Relaxed structures from a DFT study of a vacancy of As in BAs (F-43m)

They can include metastable forms and reference structures, such as a clean host or a free molecule. Learned potentials proposed many of the starting structures, and made any amorphous part.

A periodic cell (As127B128, charge -1, net moment 2 μB), relaxed in HSE06:
255
Lattice="-9.5425 9.5425 9.5425 9.5425 -9.5425 9.5425 9.5425 9.5425 -9.5425" pbc="T T T"
B 9.54 7.158 -7.157
B 7.156 9.543 -7.157
As 8.348 5.964 -5.964
As 5.963 8.35 -5.963
B 4.767 4.771 -4.768
B 9.541 4.772 -4.771
B 7.155 7.157 -4.769
B 4.77 9.542 -4.769
As 8.348 3.58 -3.577
As 5.962 5.965 -3.575
As 10.734 5.965 -3.578
As 3.578 8.349 -3.575
As 8.348 8.35 -3.576
As 5.963 10.735 -3.576
As 3.578 13.121 -3.578
B 4.767 2.388 -2.386
B 9.541 2.386 -2.385
B 7.157 4.774 -2.382
B 11.929 4.769 -2.388
B 4.774 7.161 -2.378
B 9.543 7.158 -2.384
B 2.388 9.544 -2.382
B 7.158 9.545 -2.382
B 4.77 11.93 -2.384
As 3.576 1.193 -1.194
As 8.348 1.193 -1.193
As 13.113 1.192 -1.186
As 5.962 3.581 -1.192
As 10.734 3.578 -1.192
As 15.507 3.574 -1.199
As 3.578 5.965 -1.191
As 8.351 5.969 -1.187
As 1.194 8.349 -1.192
As 5.969 8.356 -1.181
As 3.582 10.737 -1.187
As 1.192 13.121 -1.192
B 4.77 0.002 0
B 9.54 -0.001 0.001
B 14.311 -0.002 0
B 2.384 2.388 -0.003
B 7.155 2.387 0
B 11.922 2.383 0.005
B 16.699 2.384 -0.003
B 0.001 4.771 -0.003
B 4.774 4.778 0.004
B 9.543 4.772 0.001
B 2.391 7.161 0.004
B 7.168 7.169 0.013
B 0 9.542 0
B 4.782 9.555 0.013
B 2.385 11.93 0.001
B -0.003 14.309 0.005
As 3.576 -1.192 1.191
As 8.348 -1.195 1.193
As 13.119 -1.195 1.194
As 17.89 -1.192 1.191
As 1.191 1.194 1.19
As 5.963 1.193 1.193
As 10.731 1.192 1.196
As 15.506 1.192 1.191
As 3.578 3.581 1.192
As 8.348 3.58 1.194
As 13.12 3.577 1.192
As 1.194 5.965 1.192
As 5.969 5.974 1.2
As 10.734 5.966 1.195
As -1.194 8.35 1.193
As 3.588 8.356 1.2
As 8.362 8.377 1.221
As 1.193 10.735 1.194
As 5.991 10.749 1.222
As -1.195 13.118 1.196
As 3.579 13.121 1.195
As 1.19 15.507 1.192
B 14.312 -2.386 2.389
B 2.384 0.001 2.384
B 7.156 -0.001 2.386
B 11.926 -0.002 2.387
B 0 2.387 2.385
B 4.77 2.387 2.385
B 9.54 2.385 2.387
B 14.313 2.384 2.385
B 2.388 4.775 2.387
B 7.158 4.774 2.388
B 11.929 4.77 2.385
B 0 7.157 2.385
B 4.782 7.169 2.399
B 9.547 7.158 2.389
B -2.387 9.543 2.386
B 2.387 9.545 2.388
B 7.137 9.523 2.367
B -0.001 11.927 2.387
B 4.771 11.934 2.389
B -2.389 14.313 2.387
B 2.383 14.316 2.385
As 3.57 -3.572 3.578
As 13.118 -3.58 3.579
As 1.189 -1.19 3.578
As 5.963 -1.195 3.578
As 10.734 -1.196 3.58
As -1.193 1.194 3.578
As 3.577 1.193 3.578
As 8.349 1.192 3.579
As 13.12 1.192 3.579
As -3.577 3.575 3.578
As 1.193 3.58 3.579
As 5.963 3.58 3.579
As 10.734 3.579 3.579
As -1.194 5.964 3.578
As 3.582 5.969 3.581
As 8.35 5.968 3.58
As 13.126 5.957 3.578
As 1.193 8.35 3.579
As 5.991 8.378 3.593
As 10.729 8.351 3.582
As -1.194 10.736 3.579
As 3.582 10.737 3.58
As 1.192 13.121 3.579
As 5.964 13.116 3.582
B 2.38 -2.381 4.769
B 7.157 -2.389 4.77
B 11.926 -2.389 4.774
B -0.002 0.002 4.772
B 4.771 -0.001 4.77
B 9.542 -0.001 4.773
B -2.386 2.384 4.772
B 2.384 2.386 4.772
B 7.157 2.385 4.77
B 11.927 2.386 4.772
B -4.768 4.766 4.769
B -0.001 4.772 4.772
B 4.771 4.772 4.774
B 9.541 4.772 4.772
B 11.934 7.148 4.761
B -2.388 7.158 4.77
B 2.385 7.158 4.774
B 7.159 7.158 4.777
B 9.605 9.442 4.835
B -0.001 9.544 4.77
B 4.772 9.546 4.778
B -2.388 11.929 4.773
B 2.385 11.928 4.772
B 7.055 11.993 4.836
B 4.762 14.321 4.761
As 5.965 -3.585 5.96
As 10.729 -3.588 5.96
As 3.577 -1.194 5.963
As 8.349 -1.196 5.964
As 1.191 1.193 5.965
As 5.966 1.192 5.961
As 10.735 1.192 5.966
As -1.194 3.578 5.965
As 3.578 3.578 5.965
As 8.349 3.579 5.965
As -3.581 5.964 5.963
As 1.192 5.965 5.965
As 5.964 5.966 5.965
As 10.732 5.968 5.963
As -1.195 8.353 5.961
As 3.579 8.351 5.965
As 8.352 8.351 5.959
As -3.583 10.736 5.964
As 1.192 10.735 5.964
As 5.965 10.739 5.959
As 3.581 13.119 5.963
B 7.165 -4.776 7.153
B 11.926 -4.772 7.156
B 4.773 -2.389 7.154
B 9.544 -2.389 7.157
B 2.386 -0.001 7.156
B 7.157 -0.002 7.156
B -0.001 2.386 7.158
B 4.775 2.383 7.152
B 9.541 2.386 7.157
B -2.388 4.773 7.156
B 2.382 4.769 7.159
B 7.155 4.77 7.16
B 11.925 4.773 7.155
B 9.53 7.148 7.164
B -4.776 7.159 7.154
B -0.003 7.161 7.153
B 4.769 7.156 7.159
B -2.389 9.544 7.156
B 2.383 9.541 7.159
B 7.156 9.543 7.15
B 4.762 11.917 7.164
As 10.729 -5.969 8.341
As 3.578 -3.58 8.348
As 8.348 -3.58 8.349
As 5.963 -1.195 8.349
As 3.583 1.193 8.343
As 8.349 1.192 8.35
As -5.967 5.965 8.348
As -1.194 5.97 8.343
As -3.582 8.35 8.349
As 5.965 8.352 8.346
As 10.73 8.351 8.343
As 8.347 10.734 8.343
As 1.192 -1.191 8.352
As -1.193 1.194 8.355
As -3.578 3.578 8.352
As 1.19 3.577 8.354
As 5.962 3.577 8.35
As 3.576 5.963 8.352
As 8.348 5.957 8.356
As 1.191 8.348 8.35
B 9.54 -9.542 9.54
B 4.773 -4.774 9.539
B 2.385 -2.387 9.542
B 7.158 -2.386 9.542
B 0.004 0.003 9.545
B 4.77 -0.002 9.541
B -2.384 2.391 9.545
B 2.391 2.375 9.535
B 7.155 2.384 9.544
B -4.774 4.772 9.542
B -0.012 4.778 9.535
B 4.767 4.768 9.546
B -7.161 7.16 9.539
B -2.389 7.157 9.541
B 2.381 7.154 9.546
B 7.153 7.155 9.543
As 8.349 -5.965 10.733
As 5.963 -3.579 10.733
As 3.573 -1.191 10.737
As 1.187 1.196 10.737
As 5.961 1.192 10.736
As -1.191 3.573 10.737
As 3.571 3.575 10.737
As -3.578 5.96 10.737
As 1.188 5.957 10.737
As 5.961 5.964 10.736
B 0.062 2.448 11.829
B 7.157 -4.772 11.926
B 4.77 -2.387 11.926
B 2.377 0 11.929
B 4.767 2.384 11.929
B -2.387 4.764 11.929
B 2.38 4.766 11.938
B -4.774 7.157 11.926
B -0.003 7.153 11.929
As 5.961 -1.193 13.12
As 3.57 1.191 13.12
As 1.167 3.554 13.112
As 5.96 3.578 13.122
As -1.195 5.957 13.12
B 4.767 0.001 14.312
B 2.372 2.38 14.308
B -0.007 4.758 14.308
As 3.571 -1.192 15.503
As 1.167 1.184 15.483
As -1.203 3.554 15.483
As 3.568 3.573 15.502
B 2.38 0.009 16.695
B -0.007 2.38 16.687

A periodic cell (As127B128, charge -1), relaxed in HSE06:
255
Lattice="-9.5425 9.5425 9.5425 9.5425 -9.5425 9.5425 9.5425 9.5425 -9.5425" pbc="T T T"
As 8.351 8.353 -8.347
B 9.544 7.159 -7.154
B 7.16 9.549 -7.153
As 8.353 5.965 -5.96
As 13.116 5.964 -5.96
As 5.966 8.353 -5.962
B 4.772 4.771 -4.771
B 9.544 4.769 -4.769
B 14.311 4.769 -4.769
B 7.159 7.159 -4.769
B 4.771 9.544 -4.768
As 3.578 3.579 -3.579
As 5.966 5.964 -3.578
As 10.735 5.964 -3.578
As 3.578 8.349 -3.578
As 8.351 8.355 -3.578
As 5.964 10.739 -3.578
As 3.579 13.122 -3.578
B 2.386 4.771 -2.386
B 7.159 4.769 -2.387
B 11.926 4.769 -2.387
B 4.772 7.157 -2.385
B 9.544 7.159 -2.387
B 2.384 9.542 -2.385
B 7.158 9.548 -2.384
B 4.77 11.928 -2.383
B 2.385 14.314 -2.385
As 3.579 1.192 -1.193
As 1.193 3.579 -1.192
As 5.966 3.575 -1.194
As 10.735 3.573 -1.195
As 15.504 3.577 -1.193
As 3.579 5.964 -1.192
As 8.353 5.964 -1.197
As 13.116 5.964 -1.197
As 1.192 8.349 -1.192
As 5.966 8.351 -1.193
As 3.577 10.734 -1.191
As 1.192 13.121 -1.192
B 0.002 0.001 0
B 14.315 -0.001 0.002
B 2.388 2.385 -0.001
B 7.16 2.379 -0.004
B 11.929 2.381 -0.001
B 0 4.773 0
B 4.774 4.769 -0.002
B 9.543 4.769 -0.002
B 14.308 4.773 -0.005
B 2.385 7.155 0
B 7.162 7.156 -0.006
B 4.769 9.539 0.003
B 2.382 11.927 0.001
B -0.001 14.313 0.002
B 4.768 14.311 0.004
As 3.578 -1.191 1.195
As 13.12 -1.194 1.193
As 1.193 1.196 1.193
As 5.964 1.191 1.192
As 10.735 1.19 1.193
As 15.507 1.195 1.194
As -1.193 3.584 1.198
As 3.577 3.58 1.193
As 8.351 3.575 1.191
As 13.12 3.577 1.191
As 1.192 5.964 1.195
As 5.972 5.963 1.185
As 10.735 5.964 1.191
As -1.193 8.348 1.194
As 3.577 8.344 1.197
As 8.349 8.351 1.191
As 1.192 10.732 1.193
As 5.962 10.734 1.194
As -1.193 13.119 1.195
As 3.576 13.117 1.195
As 1.192 15.506 1.195
B 4.765 -2.387 2.392
B 9.542 -2.387 2.386
B 14.316 -2.383 2.388
B 2.386 0.005 2.387
B 7.158 -0.003 2.384
B 11.93 0 2.387
B 0.01 2.394 2.388
B 4.772 2.386 2.385
B 9.545 2.385 2.385
B 14.315 2.389 2.388
B 2.388 4.773 2.385
B 7.159 4.769 2.382
B 11.928 4.771 2.384
B 4.78 7.145 2.377
B -0.003 7.155 2.386
B 9.542 7.157 2.384
B 2.375 9.534 2.388
B 7.154 9.539 2.388
B -0.002 11.923 2.387
B 4.767 11.922 2.39
B -2.381 14.315 2.391
B 2.383 14.311 2.388
As 8.348 -3.579 3.578
As 13.122 -3.578 3.579
As 1.192 -1.188 3.581
As 5.961 -1.191 3.579
As 10.735 -1.194 3.578
As -1.189 1.205 3.583
As 3.574 1.204 3.583
As 8.35 1.192 3.577
As 13.122 1.194 3.579
As -3.575 3.584 3.579
As 1.19 3.608 3.594
As 5.963 3.58 3.579
As 10.735 3.579 3.578
As -1.194 5.967 3.578
As 3.579 5.961 3.578
As 8.349 5.964 3.577
As -3.579 8.348 3.579
As 1.195 8.32 3.595
As 5.959 8.344 3.579
As -1.19 10.724 3.583
As 3.574 10.723 3.583
As 8.348 10.734 3.579
As -3.577 13.12 3.579
As 1.192 13.116 3.58
As 5.961 13.117 3.581
B -0.073 4.737 4.699
B 2.459 7.191 4.698
B 9.541 -4.771 4.772
B 2.383 -2.384 4.773
B 7.155 -2.385 4.771
B 11.928 -2.386 4.772
B 0.001 0.008 4.773
B 4.769 0.005 4.771
B 9.543 -0.001 4.771
B -2.384 2.394 4.782
B 2.382 2.404 4.775
B 7.157 2.385 4.769
B 11.928 2.386 4.772
B -4.772 4.773 4.772
B 4.771 4.773 4.769
B 9.542 4.771 4.771
B -2.387 7.155 4.769
B 7.156 7.155 4.772
B 0.003 9.524 4.775
B 4.769 9.534 4.782
B 9.541 9.542 4.772
B -2.385 11.923 4.77
B 2.383 11.92 4.773
B 7.156 11.927 4.774
As 8.349 -5.964 5.965
As 5.961 -3.578 5.964
As 10.735 -3.579 5.964
As 3.576 -1.188 5.964
As 8.349 -1.193 5.964
As 1.192 1.206 5.964
As 5.964 1.196 5.964
As 10.735 1.193 5.964
As -1.177 3.608 5.962
As 3.562 3.608 5.966
As 8.349 3.579 5.964
As -3.577 5.964 5.964
As 5.961 5.964 5.964
As 10.735 5.964 5.964
As -5.964 8.349 5.964
As -1.178 8.32 5.967
As 3.562 8.321 5.962
As 8.348 8.349 5.965
As -3.579 10.732 5.964
As 1.192 10.722 5.964
As 5.963 10.732 5.965
As -1.192 13.116 5.964
As 3.576 13.116 5.965
B 4.769 2.394 7.147
B -2.384 9.534 7.147
B 9.542 -7.156 7.158
B 7.155 -4.772 7.157
B 4.768 -2.383 7.155
B 9.541 -2.386 7.157
B 2.383 0.008 7.155
B 7.156 0.001 7.154
B 0.003 2.404 7.154
B 9.541 2.386 7.156
B 2.458 4.737 7.23
B -2.387 4.773 7.16
B 7.156 4.773 7.157
B -4.772 7.155 7.157
B -0.074 7.191 7.231
B 4.771 7.155 7.16
B 9.542 7.157 7.158
B -7.157 9.542 7.156
B 2.381 9.524 7.154
B 7.157 9.543 7.16
B -4.771 11.927 7.154
B 0.001 11.92 7.155
B 4.769 11.923 7.158
As 1.192 -1.188 8.348
As 5.961 -1.189 8.348
As -1.189 1.204 8.346
As 3.574 1.205 8.346
As 8.348 1.194 8.349
As -3.579 3.58 8.35
As 1.194 3.608 8.334
As 5.959 3.584 8.349
As -3.575 8.344 8.349
As 1.19 8.321 8.334
As 5.963 8.348 8.35
As -1.189 10.723 8.346
As 3.574 10.724 8.346
As 8.35 -8.349 8.351
As 8.348 -3.578 8.35
As -5.964 5.964 8.351
As -1.194 5.961 8.351
As 3.578 5.967 8.35
As 8.349 5.964 8.351
As -8.35 8.349 8.35
B 7.158 -7.154 9.545
B 2.383 -2.383 9.54
B 7.153 -2.383 9.541
B -0.002 0.005 9.541
B 4.767 0.006 9.539
B 9.539 0 9.542
B -2.388 2.386 9.544
B 2.375 2.394 9.541
B 7.154 2.389 9.541
B -0.003 4.773 9.543
B -7.157 7.157 9.544
B 2.388 7.156 9.543
B 7.158 7.16 9.546
B -4.769 9.539 9.541
B 0.01 9.534 9.541
B 4.779 4.783 9.551
B -2.395 7.145 9.552
As 5.955 -3.577 10.728
As 3.576 -1.189 10.733
As 1.192 1.196 10.735
As 5.962 1.195 10.735
As -1.193 3.58 10.735
As 3.577 3.584 10.731
As -3.587 5.963 10.744
As 1.192 5.964 10.734
As 5.971 5.966 10.743
As -1.193 8.344 10.731
B 7.147 -4.759 11.92
B 4.768 -2.383 11.925
B 2.382 0.001 11.928
B 7.155 -0.001 11.927
B -0.003 2.385 11.93
B 4.768 2.389 11.926
B -2.39 4.769 11.931
B 2.385 4.773 11.928
As 3.578 -3.578 13.12
As 1.192 -1.193 13.121
As 3.577 1.194 13.12
As 1.192 3.579 13.121
B 2.385 -2.386 14.313
B 4.77 0 14.311
B 2.384 2.386 14.313
As 1.192 1.193 15.507

A periodic cell (As127B128, charge +1), relaxed in DD-r2SCAN (10.7% exact exchange):
255
Lattice="-9.5469 9.5469 9.5469 9.5469 -9.5469 9.5469 9.5469 9.5469 -9.5469" pbc="T T T"
As 8.352 8.357 -8.353
B 9.544 7.166 -7.162
B 7.159 9.549 -7.16
As 5.968 8.352 -5.969
As 5.965 13.126 -5.966
B 4.772 4.777 -4.773
B 9.544 4.772 -4.767
B 7.155 7.161 -4.773
B 4.773 9.546 -4.773
As 8.352 3.58 -3.576
As 13.125 3.584 -3.581
As 5.968 5.964 -3.581
As 10.74 5.968 -3.578
As 3.58 8.352 -3.581
As 8.356 8.353 -3.581
As 5.966 10.739 -3.58
As 3.578 13.124 -3.579
B 4.773 2.386 -2.386
B 9.546 2.387 -2.384
B 14.318 2.385 -2.387
B 2.386 4.775 -2.387
B 7.159 4.773 -2.384
B 11.932 4.774 -2.386
B 4.772 7.16 -2.387
B 9.546 7.16 -2.386
B 2.386 9.547 -2.387
B 7.158 9.546 -2.387
B 4.773 11.933 -2.386
B 2.386 14.324 -2.387
As 3.578 1.192 -1.192
As 8.352 1.193 -1.192
As 13.125 1.194 -1.194
As 1.193 3.579 -1.194
As 5.965 3.58 -1.192
As 10.74 3.58 -1.192
As 3.58 5.966 -1.194
As 8.353 5.967 -1.192
As 1.194 8.352 -1.194
As 5.966 8.353 -1.194
As 3.58 10.739 -1.194
As 1.181 13.11 -1.181
As 3.577 15.511 -1.19
As 1.19 17.899 -1.19
B 0.083 14.404 -0.083
B -0.001 0.002 0.001
B 4.772 -0.001 -0.001
B 9.546 0 0.001
B 14.32 0 0
B 2.386 2.387 0
B 7.159 2.386 0.001
B 11.933 2.387 0.001
B -0.001 4.773 0
B 4.772 4.774 0.001
B 9.546 4.774 0
B 2.385 7.16 0
B 7.159 7.161 0.001
B -0.003 9.541 0.002
B 4.773 9.547 0
B 2.392 11.935 0.002
As 3.578 -1.194 1.197
As 8.352 -1.193 1.194
As 1.193 1.194 1.194
As 5.965 1.193 1.195
As 10.74 1.192 1.193
As 15.512 1.194 1.193
As -1.194 3.58 1.194
As 3.579 3.58 1.194
As 8.352 3.58 1.194
As 13.126 3.58 1.194
As 1.193 5.966 1.193
As 5.965 5.968 1.193
As 10.74 5.968 1.195
As -1.195 8.35 1.194
As 3.578 8.355 1.19
As 8.352 8.354 1.194
As 5.967 10.74 1.193
As 1.18 10.752 1.177
As 3.583 13.127 1.194
As 1.181 15.502 1.21
B 4.773 -2.387 2.387
B 9.545 -2.386 2.387
B 14.319 -2.386 2.391
B 2.385 0 2.387
B 7.159 0 2.387
B 11.933 -0.001 2.388
B -0.001 2.387 2.388
B 4.772 2.387 2.387
B 9.546 2.386 2.387
B 14.319 2.387 2.387
B -2.388 4.773 2.388
B 2.386 4.773 2.387
B 7.159 4.774 2.387
B 11.933 4.774 2.387
B -0.001 7.158 2.387
B 4.771 7.161 2.388
B 9.546 7.161 2.387
B -2.386 9.541 2.385
B 2.386 9.547 2.391
B 7.159 9.547 2.387
B 4.774 11.934 2.387
B 2.392 14.319 2.385
B 0.082 11.851 2.47
B -2.472 14.405 2.471
As 3.58 -3.579 3.582
As 8.353 -3.579 3.581
As 1.194 -1.192 3.582
As 5.966 -1.193 3.581
As 10.74 -1.194 3.58
As -1.194 1.194 3.581
As 3.58 1.194 3.581
As 8.353 1.193 3.58
As 13.127 1.192 3.58
As 1.193 3.581 3.581
As 5.965 3.58 3.58
As 10.74 3.58 3.58
As -1.195 5.966 3.581
As 3.578 5.968 3.58
As 8.352 5.967 3.579
As 13.125 5.966 3.581
As -3.583 8.352 3.582
As 1.19 8.355 3.578
As 5.965 8.354 3.58
As 10.738 8.353 3.581
As 3.577 10.743 3.578
As 8.352 10.739 3.581
As -1.211 10.752 3.569
As -3.57 13.11 3.569
As 1.18 13.144 3.569
As -1.178 15.502 3.569
B 4.773 -4.773 4.774
B 9.546 -4.773 4.774
B 2.386 -2.387 4.774
B 7.158 -2.386 4.775
B 11.933 -2.387 4.774
B -0.001 0 4.774
B 4.772 0 4.774
B 9.546 0 4.773
B -2.388 2.387 4.774
B 2.386 2.385 4.775
B 7.159 2.387 4.772
B 11.932 2.386 4.773
B -4.775 4.775 4.775
B -0.001 4.773 4.774
B 4.773 4.774 4.773
B 9.546 4.773 4.772
B -2.388 7.16 4.774
B 2.385 7.161 4.774
B 7.159 7.16 4.773
B -4.775 9.547 4.774
B 0.003 9.547 4.774
B 4.772 9.547 4.774
B -2.386 11.935 4.78
B 2.386 11.93 4.774
As 8.352 -5.967 5.967
As 5.966 -3.579 5.968
As 10.74 -3.581 5.967
As 3.58 -1.192 5.969
As 8.356 -1.192 5.968
As 1.193 1.194 5.968
As 5.968 1.196 5.969
As 10.741 1.192 5.966
As -1.194 3.58 5.967
As 3.58 3.583 5.968
As 8.352 3.58 5.964
As -3.582 5.966 5.968
As 1.191 5.968 5.966
As 5.964 5.968 5.966
As 10.737 5.964 5.969
As -5.969 8.352 5.969
As -1.198 8.355 5.966
As 3.578 8.355 5.966
As 8.349 8.353 5.968
As -3.583 10.739 5.969
As 1.19 10.743 5.966
As 5.965 10.741 5.967
As -5.967 13.124 5.966
B 9.546 -7.16 7.16
B 7.159 -4.774 7.16
B 4.772 -2.386 7.161
B 9.546 -2.387 7.161
B 2.386 0 7.161
B 7.155 0 7.16
B -0.001 2.387 7.16
B 4.772 2.383 7.16
B 9.544 2.389 7.155
B -2.388 4.774 7.16
B 2.385 4.774 7.161
B 7.161 4.772 7.155
B -4.775 7.16 7.161
B 0 7.161 7.16
B 4.772 7.16 7.16
B 9.55 7.161 7.16
B -7.161 9.546 7.161
B -2.388 9.547 7.161
B 2.385 9.547 7.16
B 7.159 9.547 7.161
As 8.352 -8.353 8.354
As 5.965 -5.966 8.353
As 3.58 -3.579 8.355
As 8.353 -3.581 8.354
As 1.193 -1.193 8.355
As 5.968 -1.192 8.357
As -1.194 1.193 8.353
As 3.581 1.196 8.357
As 8.369 1.205 8.366
As -3.58 3.58 8.354
As 1.191 3.58 8.354
As 5.977 3.597 8.366
As -1.195 5.968 8.353
As 3.578 5.968 8.353
As 8.336 5.955 8.366
As -3.582 8.353 8.355
As 1.191 8.354 8.353
As 5.964 8.355 8.353
B 7.159 -7.16 9.547
B 4.772 -4.774 9.547
B 2.386 -2.386 9.546
B 7.159 -2.389 9.548
B -0.001 0 9.547
B 4.772 0 9.544
B 7.075 2.303 9.464
B -2.388 2.386 9.547
B 2.384 2.387 9.547
B -4.773 4.773 9.547
B -0.001 4.774 9.547
B 4.766 4.772 9.549
B -7.161 7.16 9.544
B -2.388 7.16 9.547
B 2.385 7.16 9.547
B 7.161 7.166 9.549
As 5.965 -3.581 10.741
As 3.58 -1.192 10.744
As 1.191 1.193 10.741
As -1.194 3.58 10.741
As 3.575 3.58 10.741
As -3.58 5.967 10.741
As 1.191 5.967 10.74
As 5.977 5.955 10.724
As 3.58 8.353 10.737
As 5.977 1.205 10.757
B 4.773 -2.387 11.934
B 2.385 0 11.934
B -0.001 2.386 11.935
B 4.766 2.389 11.932
B -2.388 4.774 11.935
B 2.384 4.773 11.934
As 3.578 1.192 13.129
As -3.58 3.58 13.128
As 1.191 3.58 13.128
As 3.581 5.964 13.125
B 2.385 -2.387 14.321
B 0 -0.001 14.322
B -2.388 2.387 14.321
B 2.385 2.386 14.321
As 1.191 1.192 15.515
